Relaxed surfaces of V4GaC2 (P63/mmc)

Miller indices refer to the conventional cell with roughly a = 2.9 Å, c = 21.7 Å. A slab's termination, or an adsorbate's site, needn't be the most stable one. Unless it was free, the lattice is the bulk crystal's, which may come from another functional.

A (10-15) slab (20 C, 10 Ga and 40 V atoms), relaxed in r2SCAN:
70
Lattice="2.8904 0 0 1.4452 25.2081 0 0 0 28.0498" pbc="T T F"
V 2.89 5.221 7.51
C 1.445 24.23 7.729
V 1.445 0.363 7.83
Ga 2.89 2.583 7.798
V 2.89 22.979 8.209
C 1.445 6.079 8.462
V 1.445 4.198 9.509
V 2.89 9.122 9.541
V 2.89 6.603 9.78
V 1.445 24.472 9.885
Ga 1.445 1.595 10.118
C 2.89 23.057 10.151
C 1.445 10.066 10.439
V 1.445 21.727 10.423
C 2.89 4.861 10.783
Ga 2.89 13.59 11.233
C 2.89 17.275 11.261
V 1.445 18.628 11.478
V 1.445 8.241 11.597
V 1.445 15.926 11.562
V 2.89 10.652 11.682
V 2.89 3.108 11.781
V 1.445 5.509 12.03
V 2.89 23.363 12.12
Ga 2.89 0.429 12.336
C 1.445 21.976 12.353
V 2.89 20.548 12.587
C 2.89 8.96 12.806
C 1.445 3.729 13.022
Ga 1.445 12.289 13.358
V 2.89 17.427 13.41
C 1.445 15.965 13.499
V 2.89 14.595 13.743
V 2.89 7.17 13.786
V 1.445 1.945 14.02
V 1.445 9.592 14.029
V 2.89 4.367 14.264
V 1.445 22.15 14.307
V 1.445 19.318 14.64
C 2.89 20.78 14.551
Ga 2.89 24.456 14.692
C 1.445 7.808 15.028
C 2.89 2.577 15.244
V 1.445 16.197 15.463
Ga 2.89 11.108 15.714
C 2.89 14.769 15.697
V 1.445 13.382 15.93
V 1.445 6.028 16.019
V 2.89 8.429 16.269
V 2.89 0.885 16.368
V 1.445 3.296 16.452
V 2.89 20.819 16.488
V 2.89 18.117 16.572
C 1.445 19.47 16.789
Ga 1.445 23.155 16.816
C 2.89 6.676 17.267
C 1.445 1.471 17.611
V 2.89 15.019 17.626
Ga 1.445 9.942 17.931
C 1.445 13.688 17.899
V 2.89 12.273 18.165
V 2.89 4.934 18.27
V 2.89 2.415 18.509
V 1.445 7.339 18.541
C 1.445 5.458 19.588
V 1.445 13.767 19.841
V 1.445 11.174 20.22
Ga 2.89 8.954 20.252
C 2.89 12.515 20.32
V 2.89 6.316 20.54

A (1 0 -1 13) slab (32 C, 16 Ga and 64 V atoms), relaxed in r2SCAN:
112
Lattice="2.8904 0 0 1.4452 39.2139 0 0 0 25.7395" pbc="T T F"
V 2.89 39.155 7.39
C 2.89 1.274 7.574
V 2.89 11.316 7.622
C 2.89 13.225 7.681
Ga 1.445 26.619 7.837
V 2.89 15.105 7.884
V 1.445 30.52 7.866
Ga 1.445 6.662 8.072
C 2.89 31.835 8.154
V 1.445 2.389 8.314
C 2.89 19.747 8.362
V 2.89 21.589 8.516
V 2.89 17.83 8.561
V 1.445 33.031 8.848
V 1.445 36.962 8.751
V 1.445 9.149 8.921
C 1.445 11.12 8.938
V 1.445 13.1 9.063
Ga 2.89 24.411 9.124
V 2.89 28.379 9.118
C 2.89 38.261 9.116
Ga 2.89 4.47 9.242
V 2.89 0.42 9.573
C 1.445 29.673 9.634
V 1.445 19.818 9.774
V 1.445 15.758 9.906
C 1.445 17.773 9.89
V 2.89 30.977 10.122
V 2.89 34.927 10.125
V 2.89 6.984 10.3
C 2.89 9.005 10.291
V 2.89 11.025 10.362
V 1.445 26.251 10.533
Ga 1.445 22.36 10.606
C 1.445 36.26 10.575
Ga 1.445 2.33 10.866
C 2.89 27.574 10.96
V 2.89 37.602 11
V 2.89 13.713 11.316
C 2.89 15.718 11.331
V 2.89 17.729 11.279
V 1.445 28.889 11.461
V 1.445 32.899 11.505
V 1.445 4.896 11.599
C 1.445 6.916 11.681
V 1.445 8.93 11.711
V 2.89 24.199 11.88
Ga 2.89 20.285 12.024
C 2.89 34.211 11.989
Ga 2.89 0.259 12.247
C 1.445 25.518 12.377
V 1.445 35.532 12.44
V 1.445 11.622 12.667
C 1.445 13.636 12.727
V 1.445 15.637 12.715
V 2.89 26.83 12.856
V 2.89 30.825 12.883
V 2.89 2.805 13.025
C 2.89 4.806 13.012
V 2.89 6.82 13.073
V 1.445 22.124 13.3
C 1.445 32.138 13.362
Ga 1.445 18.182 13.492
Ga 2.89 37.37 13.716
C 2.89 23.444 13.751
V 2.89 33.456 13.859
V 2.89 9.512 14.029
C 2.89 11.526 14.059
V 2.89 13.545 14.141
V 1.445 24.756 14.234
V 1.445 28.767 14.279
C 1.445 2.724 14.409
V 1.445 4.728 14.423
V 1.445 0.713 14.46
V 2.89 20.054 14.739
C 2.89 30.081 14.78
Ga 2.89 16.111 14.874
Ga 1.445 35.296 15.134
C 1.445 21.396 15.165
V 1.445 31.404 15.207
V 1.445 7.417 15.377
C 1.445 9.437 15.448
V 1.445 11.458 15.439
V 2.89 22.729 15.615
V 2.89 26.679 15.618
C 2.89 0.669 15.849
V 2.89 2.683 15.833
V 1.445 37.838 15.965
C 1.445 27.982 16.106
V 1.445 18.022 16.166
Ga 1.445 13.971 16.497
C 2.89 19.395 16.623
V 2.89 29.276 16.622
Ga 2.89 33.244 16.616
V 2.89 5.342 16.676
C 2.89 7.321 16.801
V 2.89 9.293 16.818
V 1.445 24.624 16.891
V 1.445 20.694 16.989
V 1.445 0.612 17.178
V 2.89 36.066 17.223
V 2.89 16.052 17.426
C 2.89 37.908 17.378
C 2.89 25.821 17.585
Ga 2.89 11.78 17.668
V 1.445 3.337 17.856
V 1.445 27.136 17.874
Ga 1.445 31.036 17.903
C 1.445 5.216 18.058
V 1.445 7.126 18.117
C 1.445 17.167 18.165
V 2.89 18.5 18.35

A (1 0 -1 12) slab (28 C, 14 Ga and 56 V atoms), relaxed in r2SCAN:
98
Lattice="2.8904 0 0 0 37.1629 0 0 0 24.9263" pbc="T T F"
V 1.445 10.329 7.395
Ga 1.445 6.423 7.524
C 0 11.655 7.633
V 0 28.323 7.887
C 0 30.23 7.902
V 1.445 16.809 8.083
V 0 32.11 8.077
C 0 18.162 8.19
V 1.445 12.874 8.288
C 0 36.765 8.334
V 0 1.45 8.395
Ga 1.445 23.669 8.448
V 0 34.853 8.609
V 0 8.236 8.73
Ga 0 4.276 8.9
V 1.445 19.338 8.867
C 1.445 9.547 9.193
V 1.445 26.188 9.239
C 1.445 28.156 9.207
V 1.445 30.136 9.293
V 0 14.819 9.473
V 0 10.864 9.632
Ga 0 21.48 9.702
V 1.445 36.892 9.738
C 1.445 16.149 9.895
C 1.445 34.86 9.94
V 1.445 32.856 10.07
V 1.445 6.169 10.232
V 0 17.525 10.244
Ga 1.445 2.294 10.46
C 0 7.506 10.605
C 0 26.078 10.611
V 0 28.099 10.635
V 0 24.059 10.661
V 1.445 12.842 10.928
V 1.445 8.839 11.052
V 0 34.872 11.325
C 0 14.173 11.363
Ga 1.445 19.441 11.442
V 0 30.87 11.478
C 0 32.88 11.499
V 0 4.179 11.666
V 1.445 15.511 11.758
Ga 0 0.277 11.972
V 1.445 22.019 12.025
C 1.445 24.028 12.041
V 1.445 26.038 12.033
C 1.445 5.515 12.108
V 0 10.83 12.395
V 0 6.845 12.532
C 1.445 12.16 12.818
V 1.445 28.799 12.893
C 1.445 30.809 12.885
V 1.445 32.819 12.902
Ga 0 17.398 12.954
V 1.445 2.163 13.168
V 0 13.496 13.26
C 0 21.958 13.427
V 0 23.968 13.448
Ga 1.445 35.397 13.484
C 0 3.502 13.564
V 0 19.966 13.601
V 1.445 8.836 13.874
V 1.445 4.833 13.998
C 0 10.168 14.322
V 0 26.739 14.291
C 0 28.76 14.315
V 0 30.779 14.266
Ga 1.445 15.381 14.466
V 0 0.15 14.682
V 1.445 11.505 14.694
V 1.445 21.982 14.857
C 1.445 1.525 15.031
C 1.445 19.978 14.987
V 1.445 17.945 15.189
Ga 0 33.358 15.224
V 0 6.811 15.294
V 0 2.856 15.453
V 1.445 24.701 15.633
C 1.445 8.128 15.733
C 1.445 26.682 15.719
V 1.445 28.649 15.687
Ga 0 13.399 16.026
V 1.445 35.5 16.059
V 0 9.439 16.196
V 0 19.984 16.317
V 0 16.225 16.532
Ga 1.445 31.169 16.478
V 1.445 4.801 16.639
C 0 18.073 16.593
C 0 36.675 16.737
V 1.445 0.866 16.844
V 0 22.728 16.849
C 0 24.608 17.024
V 0 26.514 17.039
C 0 6.02 17.294
Ga 1.445 11.252 17.402
V 1.445 7.345 17.531

A (10-16) slab (20 C, 10 Ga and 40 V atoms), relaxed in r2SCAN:
70
Lattice="2.8904 0 0 0 26.54 0 0 0 24.5005" pbc="T T F"
C 1.445 0.441 7.236
C 0 13.55 7.293
V 0 1.78 7.482
V 0 25.663 7.554
V 1.445 6.805 7.706
Ga 1.445 4.035 7.758
V 0 11.848 8.062
V 1.445 14.153 8.348
V 0 9.058 8.441
Ga 1.445 16.954 8.384
C 1.445 20.533 8.809
C 0 7.141 8.957
V 0 19.17 8.976
V 0 21.879 9.052
C 1.445 12.349 9.301
V 1.445 0.454 9.379
V 1.445 24.194 9.505
C 0 25.586 9.489
V 0 5.28 9.704
Ga 0 2.661 9.916
V 1.445 10.437 10.078
V 1.445 7.571 10.317
Ga 0 15.476 10.35
V 0 12.791 10.626
C 1.445 5.714 11.046
V 1.445 17.652 11.016
C 0 19.043 10.973
V 1.445 20.423 10.978
C 0 10.928 11.395
V 0 22.744 11.505
C 1.445 24.152 11.492
V 0 25.558 11.467
V 1.445 3.865 11.78
Ga 1.445 1.198 11.971
V 0 9.039 12.123
V 0 6.169 12.377
Ga 1.445 14.01 12.529
V 1.445 11.343 12.721
V 0 16.19 13.033
C 1.445 17.596 13.008
V 0 19.004 12.995
C 0 4.28 13.105
C 1.445 9.493 13.454
V 1.445 21.324 13.522
C 0 22.704 13.527
V 1.445 24.096 13.485
V 0 2.416 13.875
V 1.445 7.636 14.183
Ga 0 26.272 14.15
V 1.445 4.771 14.423
Ga 0 12.547 14.584
V 0 9.927 14.796
C 0 16.162 15.011
V 1.445 17.554 14.995
V 1.445 14.754 15.121
C 1.445 2.859 15.199
V 0 19.869 15.448
C 0 8.067 15.544
V 0 22.578 15.525
C 1.445 21.214 15.692
V 0 6.149 16.059
Ga 1.445 24.794 16.117
V 1.445 1.054 16.153
V 0 3.36 16.439
Ga 1.445 11.173 16.743
V 1.445 8.403 16.795
V 0 16.085 16.947
V 0 13.428 17.019
C 0 1.657 17.208
C 1.445 14.767 17.265

A (10-17) slab (24 C, 12 Ga and 48 V atoms), relaxed in r2SCAN with the first 33 atoms held:
84
Lattice="2.8904 0 0 1.4452 28.0326 0 0 0 25.9578" pbc="T T F"
V 2.89 15.49 10.756
C 1.445 16.895 10.812
V 2.89 18.293 10.862
V 1.445 4.016 11.188
V 1.445 6.806 11.284
V 1.445 20.561 11.61
C 2.89 21.959 11.66
V 1.445 23.364 11.716
C 1.445 2.096 11.789
V 2.89 9.087 12.042
Ga 2.89 11.767 12.05
V 1.445 0.17 12.384
Ga 2.89 25.523 12.376
C 2.89 7.161 12.637
V 1.445 13.925 12.709
C 2.89 15.33 12.765
V 1.445 16.728 12.816
V 2.89 2.451 13.142
V 2.89 5.241 13.238
V 2.89 18.997 13.564
C 1.445 20.395 13.614
C 2.89 0.532 13.742
V 2.89 21.8 13.67
V 1.445 7.523 13.996
Ga 1.445 10.202 14.004
Ga 1.445 23.958 14.33
V 1.445 26.638 14.338
C 1.445 5.596 14.591
V 2.89 12.361 14.663
C 1.445 13.766 14.719
V 2.89 15.164 14.77
V 1.445 0.887 15.096
V 1.445 3.677 15.192
V 1.445 7.16 7.527
V 1.445 9.76 7.459
C 2.89 25.06 7.604
V 1.445 23.724 7.83
C 1.445 5.286 7.924
V 1.445 26.38 7.945
V 2.89 12.163 8.147
Ga 2.89 14.863 8.083
Ga 1.445 0.583 8.388
V 1.445 3.443 8.509
C 2.89 10.284 8.689
C 2.89 18.509 8.727
V 1.445 17.132 8.824
V 1.445 19.844 9.048
V 2.89 5.603 9.257
V 2.89 8.354 9.366
V 2.89 22.113 9.675
C 1.445 23.515 9.747
V 2.89 24.936 9.748
C 2.89 3.671 9.815
Ga 1.445 13.351 10.045
V 1.445 10.651 10.062
V 2.89 1.75 10.406
Ga 1.445 27.128 10.428
C 1.445 8.733 10.715
V 1.445 17.436 15.483
C 2.89 18.824 15.565
V 1.445 20.215 15.604
C 2.89 26.969 15.681
Ga 2.89 8.615 15.942
V 2.89 5.966 15.962
Ga 2.89 22.348 16.321
V 2.89 25.031 16.372
C 2.89 4.001 16.563
V 1.445 10.797 16.635
C 2.89 12.217 16.631
V 1.445 13.616 16.704
V 1.445 27.288 16.948
V 2.89 2.091 17.283
V 2.89 15.879 17.315
V 2.89 18.587 17.546
C 1.445 17.211 17.63
C 1.445 25.488 17.696
V 1.445 4.324 17.851
Ga 1.445 7.154 17.953
V 1.445 23.688 18.111
Ga 1.445 20.83 18.242
C 1.445 2.579 18.426
V 2.89 9.368 18.437
V 2.89 12.022 18.55
C 1.445 10.687 18.78

A (1 0 -1 11) slab (28 C, 14 Ga and 56 V atoms), relaxed in r2SCAN:
98
Lattice="2.8904 0 0 1.4452 35.1706 0 0 0 25.3705" pbc="T T F"
C 1.445 6.102 7.434
V 1.445 7.961 7.457
V 1.445 14.827 7.554
C 2.89 16.162 7.724
V 1.445 4.236 7.784
Ga 1.445 10.796 7.849
V 1.445 21.5 7.89
C 2.89 22.857 7.953
Ga 1.445 28.5 8.001
V 1.445 17.411 8.325
V 1.445 24.056 8.586
C 1.445 32.966 8.679
V 1.445 34.849 8.667
V 2.89 6.3 8.837
V 1.445 31.031 8.755
V 2.89 12.779 9.005
C 2.89 4.242 9.085
V 2.89 2.229 9.345
Ga 2.89 26.252 9.338
C 1.445 14.117 9.382
V 2.89 19.518 9.352
Ga 2.89 8.912 9.468
C 1.445 20.87 9.714
V 2.89 15.458 9.767
V 2.89 22.264 10.024
V 2.89 32.927 10.042
C 2.89 30.895 10.082
V 2.89 28.866 10.212
V 1.445 4.317 10.476
V 1.445 10.813 10.63
C 1.445 2.313 10.706
V 1.445 0.29 10.87
C 2.89 12.169 10.929
V 1.445 17.577 10.897
Ga 1.445 6.941 11.052
Ga 1.445 24.259 11.144
V 1.445 13.52 11.291
C 2.89 18.938 11.258
V 1.445 30.897 11.496
V 1.445 20.304 11.606
C 1.445 28.876 11.587
V 1.445 26.859 11.658
V 2.89 2.347 12.094
V 2.89 8.876 12.191
C 2.89 0.353 12.287
V 1.445 33.517 12.397
C 1.445 10.242 12.539
V 2.89 15.632 12.482
Ga 2.89 4.96 12.662
Ga 2.89 22.268 12.708
C 1.445 16.986 12.831
V 2.89 11.595 12.888
V 2.89 28.881 12.973
C 2.89 26.874 13.083
V 2.89 18.351 13.18
V 2.89 24.881 13.277
V 1.445 0.368 13.712
V 1.445 6.924 13.765
C 2.89 33.522 13.783
V 2.89 31.501 13.875
C 2.89 8.29 14.112
V 1.445 13.707 14.079
Ga 1.445 2.968 14.227
Ga 1.445 20.287 14.319
C 2.89 15.059 14.442
V 1.445 9.651 14.474
V 1.445 26.938 14.5
V 1.445 16.414 14.741
C 1.445 24.914 14.665
V 1.445 22.911 14.894
V 1.445 33.532 15.159
V 2.89 4.964 15.346
V 1.445 29.471 15.329
C 1.445 31.503 15.289
V 2.89 11.769 15.604
C 1.445 6.357 15.657
Ga 2.89 18.315 15.903
Ga 2.89 0.975 16.032
V 2.89 7.709 16.019
C 1.445 13.111 15.988
V 2.89 24.999 16.025
C 2.89 22.985 16.286
V 2.89 14.449 16.365
V 2.89 20.927 16.534
V 2.89 31.366 16.616
V 2.89 27.549 16.704
C 2.89 29.432 16.691
V 1.445 3.172 16.784
V 1.445 9.817 17.045
C 2.89 4.371 17.417
Ga 2.89 33.898 17.37
V 1.445 5.727 17.48
Ga 1.445 16.432 17.521
C 2.89 11.065 17.646
V 1.445 22.991 17.586
V 1.445 12.401 17.816
V 1.445 19.267 17.914
C 1.445 21.126 17.937

A (10-18) slab (24 C, 12 Ga and 48 V atoms), relaxed in r2SCAN:
84
Lattice="2.8904 0 0 0 29.6617 0 0 0 25.3933" pbc="T T F"
V 1.445 9.776 7.425
Ga 1.445 12.67 7.463
C 1.445 22.842 7.571
C 1.445 7.943 7.664
V 0 21.494 7.709
V 0 24.138 7.996
V 1.445 3.27 8.283
V 1.445 6.14 8.311
V 0 14.846 8.307
C 1.445 16.224 8.311
C 1.445 1.393 8.501
Ga 1.445 26.342 8.588
V 0 17.532 8.708
V 1.445 29.179 8.943
V 0 8.374 9.031
Ga 0 11.042 9.282
V 1.445 19.763 9.451
C 0 6.39 9.617
C 0 21.155 9.609
V 1.445 22.573 9.701
V 0 1.607 9.877
V 0 4.429 10.094
V 1.445 13.102 10.147
C 0 14.485 10.274
C 0 29.307 10.263
V 1.445 15.859 10.442
Ga 0 24.712 10.521
V 0 27.354 10.693
V 1.445 6.666 10.972
Ga 1.445 9.328 11.136
V 0 18.08 11.271
C 1.445 19.479 11.424
C 1.445 4.713 11.482
V 0 20.88 11.562
V 1.445 29.553 11.657
V 1.445 2.752 11.913
V 0 11.401 11.979
C 1.445 12.793 12.124
C 1.445 27.594 12.085
V 0 14.179 12.269
Ga 1.445 22.985 12.357
V 1.445 25.651 12.543
V 0 4.943 12.85
Ga 0 7.609 13.036
V 1.445 16.416 13.125
C 0 3 13.308
C 0 17.801 13.269
V 1.445 19.193 13.414
V 0 27.842 13.48
V 0 1.041 13.736
V 1.445 9.715 13.831
C 0 25.881 13.912
C 0 11.115 13.97
V 1.445 12.514 14.122
Ga 0 21.266 14.258
V 0 23.928 14.421
V 1.445 3.24 14.701
Ga 1.445 5.882 14.872
V 0 14.735 14.951
C 1.445 1.287 15.13
C 1.445 16.109 15.12
V 0 17.492 15.246
V 1.445 26.165 15.299
V 1.445 28.987 15.517
V 0 8.021 15.692
C 1.445 9.44 15.784
C 1.445 24.204 15.777
V 0 10.832 15.942
Ga 1.445 19.552 16.112
V 1.445 22.22 16.362
V 0 1.415 16.45
V 1.445 13.062 16.685
Ga 0 4.252 16.805
C 0 29.201 16.892
C 0 14.37 17.082
V 1.445 15.748 17.086
V 0 24.454 17.082
V 0 27.324 17.11
V 1.445 6.456 17.397
V 1.445 9.1 17.684
C 0 22.651 17.729
C 0 7.752 17.822
Ga 0 17.925 17.931
V 0 20.818 17.968
